Relaxed crystal structures

Zr3Te4S2 (P3m1), relaxed in r2SCAN+D4:
{"group": "P3m1", "cell": {"a": 3.888, "c": 19.75}, "sites": [["Zr", "1a", 0, 0, 0], ["Zr", "1a", 0, 0, 0.3195], ["Zr", "1a", 0, 0, 0.6761], ["Te", "1b", "1/3", "2/3", 0.2273], ["Te", "1b", "1/3", "2/3", 0.5811], ["Te", "1b", "1/3", "2/3", 0.905], ["Te", "1c", "2/3", "1/3", 0.4114], ["S", "1c", "2/3", "1/3", 0.0636], ["S", "1c", "2/3", "1/3", 0.7396]]}

ZrTe (P-6m2), relaxed in r2SCAN+D4:
{"group": "P-6m2", "cell": {"a": 3.793, "c": 3.863}, "sites": [["Zr", "1a", 0, 0, 0], ["Te", "1d", "1/3", "2/3", 0.5]]}

Zr2Te3 (R3m), relaxed in r2SCAN+D4:
{"group": "R3m", "cell": {"a": 3.876, "c": 32.99}, "sites": [["Zr", "3a", 0, 0, 0.3922], ["Zr", "3a", 0, 0, 0.2723], ["Te", "3a", 0, 0, -0.0012], ["Te", "3a", 0, 0, 0.1137], ["Te", "3a", 0, 0, 0.884]]}

Zr2Te5S (Pm), relaxed in r2SCAN+D4:
{"group": "Pm", "cell": {"a": 6.043, "b": 3.845, "c": 10.303, "beta": 101.67}, "sites": [["Zr", "1a", 0.287, 0, 0.655], ["Te", "1a", 0.7808, 0, 0.5672], ["Te", "1a", 0.5093, 0, 0.193], ["Te", "1a", 0.9936, 0, 0.1849], ["Zr", "1b", 0.8184, 0.5, 0.3564], ["S", "1b", 0.2411, 0.5, 0.4848], ["Te", "1b", 0.5911, 0.5, 0.8316], ["Te", "1b", 0.1496, 0.5, 0.8508]]}

Zr2Te5S (Pm), relaxed in r2SCAN+D4:
{"group": "Pm", "cell": {"a": 5.808, "b": 3.909, "c": 10.321, "beta": 97.54}, "sites": [["Zr", "1a", 0.2886, 0, 0.668], ["Te", "1a", 0.7658, 0, 0.5574], ["Te", "1a", 0.4345, 0, 0.172], ["Te", "1a", 0.9186, 0, 0.1663], ["Zr", "1b", 0.7182, 0.5, 0.3366], ["Te", "1b", 0.2444, 0.5, 0.4494], ["Te", "1b", 0.5471, 0.5, 0.8447], ["S", "1b", 0.1238, 0.5, 0.8]]}

Zr2Te5 (Pmm2), relaxed in r2SCAN+D4:
{"group": "Pmm2", "cell": {"a": 3.967, "b": 5.849, "c": 10.054}, "sites": [["Zr", "1a", 0, 0, 0], ["Zr", "1d", 0.5, 0.5, 0.3165], ["Te", "1b", 0, 0.5, 0.1013], ["Te", "1b", 0, 0.5, 0.5116], ["Te", "1c", 0.5, 0, 0.2297], ["Te", "2h", 0.5, 0.2372, 0.8294]]}

Zr3Te4 (Pm), relaxed in r2SCAN+D4:
{"group": "Pm", "cell": {"a": 6.926, "b": 3.916, "c": 7.422, "beta": 109.69}, "sites": [["Te", "1a", 0, 0, 0], ["Te", "1b", 0.4662, 0.5, 0.01], ["Zr", "1a", 0.4016, 0, 0.2768], ["Zr", "1b", 0.9077, 0.5, 0.2531], ["Te", "1a", 0.1587, 0, 0.5274], ["Te", "1b", 0.6768, 0.5, 0.5298], ["Zr", "1a", 0.5845, 0, 0.7871]]}

Zr5Te6 (Pm), relaxed in r2SCAN+D4:
{"group": "Pm", "cell": {"a": 6.9, "b": 3.833, "c": 10.917, "beta": 90.17}, "sites": [["Te", "1a", 0, 0, 0], ["Te", "1b", 0.4989, 0.5, 0.0243], ["Zr", "1a", 0.312, 0, 0.1881], ["Zr", "1b", 0.8472, 0.5, 0.1817], ["Te", "1a", 0.9899, 0, 0.3574], ["Te", "1b", 0.5081, 0.5, 0.3522], ["Zr", "1a", 0.3244, 0, 0.5163], ["Te", "1a", 0.6793, 0, 0.6511], ["Te", "1b", 0.1515, 0.5, 0.6871], ["Zr", "1a", 0.3816, 0, 0.8351], ["Zr", "1b", 0.783, 0.5, 0.8355]]}
